Relaxed surfaces of Gd2IrO6 (P321)

Miller indices refer to the conventional cell with roughly a = 9.2 Å, c = 5.2 Å. A slab's termination, or an adsorbate's site, needn't be the most stable one. Unless it was free, the lattice is the bulk crystal's, which may come from another functional.

A (10-10) slab (12 Gd, 6 Ir and 36 O atoms), relaxed in r2SCAN with the first 18 atoms held:
54
Lattice="9.0686 0 0 0 10.552 0 0 0 22.711" pbc="T T F"
O 4.637 1.365 6.504
O 1.412 2.041 6.514
O 4.637 6.641 6.505
O 1.414 7.317 6.512
O 7.789 1.788 6.625
O 7.791 7.06 6.623
Gd 6.239 0.219 7.135
Gd 6.239 5.494 7.135
Ir 0.063 2.694 7.543
Ir 0.064 7.968 7.542
Gd 3.363 2.482 7.756
Gd 3.363 7.758 7.756
O 1.404 3.847 8.315
O 7.778 3.912 8.309
O 1.403 9.12 8.317
O 7.777 9.185 8.306
O 4.691 4.186 8.514
O 4.69 9.462 8.513
O 8.926 1.607 9.047
O 8.925 6.88 9.045
O 5.772 1.137 9.148
O 5.772 6.413 9.148
O 3.048 1.044 9.382
O 3.049 6.321 9.382
Gd 1.12 0.001 10.085
Ir 4.502 0.012 10.088
Gd 7.091 2.644 10.094
Gd 1.121 5.278 10.085
Ir 4.503 5.288 10.088
Gd 7.092 7.921 10.094
O 3.094 4.213 10.841
O 3.094 9.489 10.842
O 5.849 4.237 10.977
O 5.848 9.512 10.978
O 8.899 3.729 11.139
O 8.898 9.007 11.139
O 4.675 1.149 11.645
O 4.675 6.424 11.644
O 1.359 1.506 11.821
O 1.358 6.784 11.82
O 7.728 1.47 11.969
O 7.727 6.748 11.971
Gd 3.322 2.772 12.524
Gd 3.322 8.046 12.525
Ir 0.06 2.662 12.66
Ir 0.06 7.939 12.661
Gd 6.247 5.105 12.997
Gd 6.246 10.383 12.997
O 7.834 3.631 13.579
O 4.641 3.955 13.648
O 7.836 8.912 13.579
O 4.642 9.229 13.649
O 1.393 3.151 13.789
O 1.393 8.424 13.791

A (10-10) slab with OH added as an adsorbate (12 Gd, 1 H, 6 Ir and 37 O atoms, net moment 0.8 μB), relaxed in r2SCAN with the first 18 atoms held:
56
Lattice="9.0686 0 0 0 10.552 0 0 0 22.711" pbc="T T F"
O 1.402 3.211 6.505
O 1.403 8.486 6.504
O 4.622 3.932 6.574
O 4.623 9.207 6.574
O 7.78 3.488 6.673
O 7.781 8.767 6.672
Gd 6.247 5.071 7.178
Gd 6.246 10.348 7.177
Ir 0.069 2.574 7.563
Ir 0.069 7.85 7.563
Gd 3.341 2.784 7.784
Gd 3.341 8.059 7.784
O 7.794 1.343 8.332
O 1.406 1.411 8.322
O 7.793 6.62 8.331
O 1.406 6.687 8.321
O 4.75 1.148 8.554
O 4.75 6.424 8.555
O 8.971 3.689 9.041
O 8.982 8.89 9.087
O 5.755 9.429 9.14
O 5.796 4.157 9.199
O 3.011 4.298 9.35
O 3.028 9.554 9.405
Gd 7.046 7.902 10.011
Ir 4.501 0.005 10.096
Gd 7.131 2.608 10.085
Ir 4.494 5.263 10.125
Gd 1.019 0.086 10.176
Gd 1.062 5.327 10.17
O 3.064 6.376 10.83
O 3.13 1.094 10.864
O 5.885 1.021 10.976
O 5.807 6.353 11.048
O 0.039 1.795 11.199
O 8.622 6.797 11.442
O 8.154 9.511 11.446
O 4.562 4.096 11.6
O 4.78 9.351 11.621
O 7.871 4.113 11.661
O 1.406 3.986 11.973
O 1.661 9.369 12.093
Ir 0.215 8.274 12.486
Gd 3.335 2.463 12.6
Gd 3.571 7.653 12.565
Ir 9.012 2.979 12.712
Gd 6.324 0.052 12.928
Gd 6.891 5.924 13.044
O 7.651 1.921 13.321
O 1.415 7.215 13.409
O 4.689 1.179 13.589
O 7.767 8.047 13.57
O 1.259 2.229 13.733
O 5.068 6.748 13.721
O 8.527 4.416 14.093
H 0.063 4.419 14.841

A (10-10) slab with OH added as an adsorbate (12 Gd, 1 H, 6 Ir and 37 O atoms, net moment 0.8 μB), relaxed in r2SCAN with the first 18 atoms held:
56
Lattice="9.0686 0 0 0 10.552 0 0 0 22.711" pbc="T T F"
O 1.402 3.211 6.505
O 1.403 8.486 6.504
O 4.622 3.932 6.574
O 4.623 9.207 6.574
O 7.78 3.488 6.673
O 7.781 8.767 6.672
Gd 6.247 5.071 7.178
Gd 6.246 10.348 7.177
Ir 0.069 2.574 7.563
Ir 0.069 7.85 7.563
Gd 3.341 2.784 7.784
Gd 3.341 8.059 7.784
O 7.794 1.343 8.332
O 1.406 1.411 8.322
O 7.793 6.62 8.331
O 1.406 6.687 8.321
O 4.75 1.148 8.554
O 4.75 6.424 8.555
O 8.981 3.694 9.032
O 8.992 8.899 9.084
O 5.77 9.442 9.149
O 5.806 4.167 9.197
O 3.023 4.285 9.363
O 3.043 9.547 9.42
Gd 7.063 7.916 10.019
Ir 4.51 0.011 10.103
Gd 7.148 2.625 10.087
Ir 4.5 5.269 10.123
Gd 1.032 0.084 10.204
Gd 1.056 5.324 10.173
O 3.068 6.377 10.818
O 3.132 1.097 10.866
O 5.882 1.052 10.98
O 5.798 6.385 11.04
O 0.027 1.783 11.207
O 8.633 6.784 11.421
O 8.166 9.49 11.485
O 4.609 4.111 11.609
O 7.938 4.144 11.592
O 4.802 9.377 11.64
O 1.462 4.002 11.98
O 1.672 9.337 12.122
Ir 0.234 8.228 12.493
Gd 3.365 2.477 12.592
Gd 3.605 7.64 12.557
Ir 9.054 3.009 12.706
Gd 6.343 0.123 12.931
Gd 6.879 5.867 13.012
O 7.623 2.064 13.332
O 1.442 7.123 13.368
O 4.707 1.206 13.608
O 7.816 7.952 13.59
O 1.281 2.164 13.664
O 5.067 6.696 13.714
O 8.684 4.486 14.073
H 0.414 5.029 14.152

A (10-10) slab (12 Gd, 6 Ir and 36 O atoms), relaxed in r2SCAN with the first 18 atoms held:
54
Lattice="9.0686 0 0 0 10.552 0 0 0 22.711" pbc="T T F"
O 1.402 3.211 6.505
O 1.403 8.486 6.504
O 4.622 3.932 6.574
O 4.623 9.207 6.574
O 7.78 3.488 6.673
O 7.781 8.767 6.672
Gd 6.247 5.071 7.178
Gd 6.246 10.348 7.177
Ir 0.069 2.574 7.563
Ir 0.069 7.85 7.563
Gd 3.341 2.784 7.784
Gd 3.341 8.059 7.784
O 7.794 1.343 8.332
O 1.406 1.411 8.322
O 7.793 6.62 8.331
O 1.406 6.687 8.321
O 4.75 1.148 8.554
O 4.75 6.424 8.555
O 8.981 3.685 9.062
O 9.016 8.908 9.077
O 5.866 4.23 9.235
O 5.78 9.455 9.158
O 3.095 4.253 9.404
O 3.066 9.536 9.418
Gd 7.098 7.941 9.996
Ir 4.527 0.019 10.122
Gd 7.135 2.647 10.128
Ir 4.521 5.303 10.124
Gd 1.101 0.007 10.154
Gd 1.11 5.293 10.178
O 3.066 6.374 10.812
O 3.135 1.09 10.886
O 5.888 1.061 11.01
O 5.751 6.509 11.027
O 9.036 1.704 11.082
O 8.607 6.673 11.368
O 8.134 9.419 11.492
O 4.766 9.391 11.647
O 4.748 4.216 11.68
O 1.502 3.82 11.88
O 7.839 3.854 12.029
O 1.615 9.253 12.103
Ir 0.181 8.116 12.472
Gd 3.518 2.495 12.594
Gd 3.538 7.67 12.551
Ir 0.195 2.645 12.673
Gd 6.656 5.781 12.894
Gd 6.405 0.06 12.976
O 1.412 7.036 13.328
O 7.988 1.574 13.504
O 7.755 7.803 13.544
O 4.836 1.241 13.651
O 4.949 6.647 13.719
O 1.527 2.122 13.78

A (10-10) slab with O added as an adsorbate (12 Gd, 6 Ir and 37 O atoms, net moment 1 μB), relaxed in r2SCAN with the first 18 atoms held:
55
Lattice="9.0686 0 0 0 10.552 0 0 0 22.711" pbc="T T F"
O 1.402 3.211 6.505
O 1.403 8.486 6.504
O 4.622 3.932 6.574
O 4.623 9.207 6.574
O 7.78 3.488 6.673
O 7.781 8.767 6.672
Gd 6.247 5.071 7.178
Gd 6.246 10.348 7.177
Ir 0.069 2.574 7.563
Ir 0.069 7.85 7.563
Gd 3.341 2.784 7.784
Gd 3.341 8.059 7.784
O 7.794 1.343 8.332
O 1.406 1.411 8.322
O 7.793 6.62 8.331
O 1.406 6.687 8.321
O 4.75 1.148 8.554
O 4.75 6.424 8.555
O 9.02 9.062 8.921
O 9.003 3.771 8.959
O 5.868 4.142 9.151
O 5.934 9.451 9.187
O 3.101 4.244 9.431
O 3.172 9.462 9.481
Ir 4.648 0.004 10.117
Ir 4.583 5.272 10.083
Gd 7.235 2.775 10.247
Gd 1.207 10.537 10.236
Gd 1.128 5.412 10.278
Gd 7.318 8.008 10.276
O 3.219 6.365 10.848
O 3.239 1.07 10.865
O 0.327 1.998 10.899
O 5.923 6.372 10.88
O 5.951 1.129 10.959
O 0.401 7.419 11.04
O 8.31 9.761 11.401
O 4.951 4.119 11.64
O 8.334 4.407 11.571
O 4.961 9.42 11.666
O 1.854 4.09 12.087
O 1.761 9.491 12.235
Ir 0.371 2.971 12.464
Gd 3.471 7.849 12.482
Gd 3.643 2.439 12.564
O 7.549 7.538 12.707
Ir 0.176 8.494 12.693
O 7.767 2.234 12.936
Gd 6.411 5.634 12.884
Gd 6.622 0.235 12.96
O 1.472 2.018 13.55
O 1.284 7.357 13.527
O 4.765 6.654 13.619
O 4.985 1.315 13.704
O 8.547 9.572 13.937

A (10-10) slab with O2H added as an adsorbate (12 Gd, 1 H, 6 Ir and 38 O atoms, net moment 1 μB), relaxed in r2SCAN with the first 18 atoms held:
57
Lattice="9.0686 0 0 0 10.552 0 0 0 22.711" pbc="T T F"
O 1.402 3.211 6.505
O 1.403 8.486 6.504
O 4.622 3.932 6.574
O 4.623 9.207 6.574
O 7.78 3.488 6.673
O 7.781 8.767 6.672
Gd 6.247 5.071 7.178
Gd 6.246 10.348 7.177
Ir 0.069 2.574 7.563
Ir 0.069 7.85 7.563
Gd 3.341 2.784 7.784
Gd 3.341 8.059 7.784
O 7.794 1.343 8.332
O 1.406 1.411 8.322
O 7.793 6.62 8.331
O 1.406 6.687 8.321
O 4.75 1.148 8.554
O 4.75 6.424 8.555
O 8.971 3.648 9.082
O 8.961 8.949 9.056
O 5.791 4.193 9.2
O 5.834 9.494 9.232
O 3.051 4.272 9.396
O 3.084 9.536 9.385
Gd 7.076 2.631 10.041
Gd 1.116 0.002 10.103
Ir 4.515 0.025 10.129
Ir 4.493 5.302 10.118
Gd 7.123 7.887 10.091
Gd 1.074 5.333 10.16
O 3.06 1.102 10.806
O 3.081 6.384 10.841
O 5.802 6.388 11.032
O 5.772 1.175 11.072
O 8.845 1.526 11.218
O 8.951 6.914 11.21
O 4.683 4.168 11.679
O 4.653 9.486 11.694
O 7.887 3.989 11.787
O 1.397 9.06 11.822
O 7.716 9.202 11.824
O 1.483 3.834 11.949
Gd 3.451 2.427 12.53
Ir 0.069 2.741 12.59
Gd 3.335 7.795 12.559
Ir 0.011 8.076 12.727
Gd 6.397 0.258 13.013
Gd 6.251 5.495 13.004
O 1.418 1.836 13.564
O 7.769 2.006 13.604
O 7.738 7.105 13.553
O 1.355 7.164 13.588
O 4.72 1.269 13.732
O 4.655 6.6 13.696
O 0.004 9.596 13.988
H 1.211 0.562 14.1
O 1.238 10.056 14.319

A (10-10) slab with O2H added as an adsorbate (12 Gd, 1 H, 6 Ir and 38 O atoms, net moment 1 μB), relaxed in r2SCAN with the first 18 atoms held:
57
Lattice="9.0686 0 0 0 10.552 0 0 0 22.711" pbc="T T F"
O 1.402 3.211 6.505
O 1.403 8.486 6.504
O 4.622 3.932 6.574
O 4.623 9.207 6.574
O 7.78 3.488 6.673
O 7.781 8.767 6.672
Gd 6.247 5.071 7.178
Gd 6.246 10.348 7.177
Ir 0.069 2.574 7.563
Ir 0.069 7.85 7.563
Gd 3.341 2.784 7.784
Gd 3.341 8.059 7.784
O 7.794 1.343 8.332
O 1.406 1.411 8.322
O 7.793 6.62 8.331
O 1.406 6.687 8.321
O 4.75 1.148 8.554
O 4.75 6.424 8.555
O 8.973 8.963 9.043
O 8.981 3.609 9.105
O 5.79 4.195 9.186
O 5.82 9.49 9.239
O 3.057 4.27 9.413
O 3.036 9.543 9.373
Gd 7.03 2.6 9.983
Ir 4.478 0.007 10.128
Ir 4.501 5.312 10.12
Gd 1.06 5.364 10.136
Gd 7.14 7.893 10.104
Gd 1.06 0.015 10.17
O 3.025 1.106 10.783
O 3.1 6.39 10.849
O 5.822 6.38 11.027
O 5.7 1.216 11.099
O 9.036 6.977 11.157
O 8.604 1.442 11.438
O 8.04 4.102 11.588
O 4.743 4.158 11.671
O 7.798 9.317 11.723
O 4.596 9.474 11.662
O 1.444 9.187 11.929
O 1.587 3.982 12.083
Gd 3.698 2.335 12.5
Ir 0.155 2.914 12.481
Gd 3.314 7.793 12.593
Ir 0.011 8.137 12.7
Gd 6.783 0.485 12.971
Gd 6.249 5.501 13.027
O 1.568 1.846 13.413
O 7.657 7.182 13.419
O 1.317 7.221 13.61
O 7.944 2.422 13.718
O 4.637 6.557 13.693
O 5.057 1.385 13.759
H 1.246 1.106 13.967
O 8.898 9.598 14.098
O 0.935 10.055 14.621

A (10-10) slab with O2H added as an adsorbate (12 Gd, 1 H, 6 Ir and 38 O atoms), relaxed in r2SCAN with the first 18 atoms held:
57
Lattice="9.0686 0 0 0 10.552 0 0 0 22.711" pbc="T T F"
O 1.402 3.211 6.505
O 1.403 8.486 6.504
O 4.622 3.932 6.574
O 4.623 9.207 6.574
O 7.78 3.488 6.673
O 7.781 8.767 6.672
Gd 6.247 5.071 7.178
Gd 6.246 10.348 7.177
Ir 0.069 2.574 7.563
Ir 0.069 7.85 7.563
Gd 3.341 2.784 7.784
Gd 3.341 8.059 7.784
O 7.794 1.343 8.332
O 1.406 1.411 8.322
O 7.793 6.62 8.331
O 1.406 6.687 8.321
O 4.75 1.148 8.554
O 4.75 6.424 8.555
O 9.017 9.05 8.935
O 8.99 3.763 8.967
O 5.876 4.148 9.153
O 5.908 9.451 9.186
O 3.124 4.238 9.446
O 3.141 9.482 9.451
Ir 4.613 0.001 10.117
Ir 4.601 5.279 10.096
Gd 1.176 0.009 10.206
Gd 7.207 2.753 10.245
Gd 7.301 8.03 10.248
Gd 1.145 5.367 10.275
O 3.209 1.083 10.844
O 0.302 2.004 10.89
O 3.234 6.358 10.875
O 5.959 6.372 10.88
O 5.908 1.128 10.985
O 0.364 7.307 11.036
O 8.28 9.782 11.391
O 8.314 4.366 11.617
O 4.979 4.132 11.654
O 4.887 9.407 11.662
O 1.836 4.059 12.123
O 1.74 9.479 12.17
Gd 3.664 2.43 12.549
Ir 0.352 2.936 12.474
Gd 3.412 7.815 12.559
Ir 0.178 8.462 12.6
O 7.501 7.683 12.771
Gd 6.436 5.676 12.897
Gd 6.576 0.173 12.964
O 7.787 2.158 12.983
O 1.488 1.915 13.502
O 4.782 6.649 13.641
O 1.268 7.375 13.591
O 4.953 1.277 13.708
O 8.624 9.68 14.058
H 0.88 0.487 14.304
O 0.554 10.292 14.868
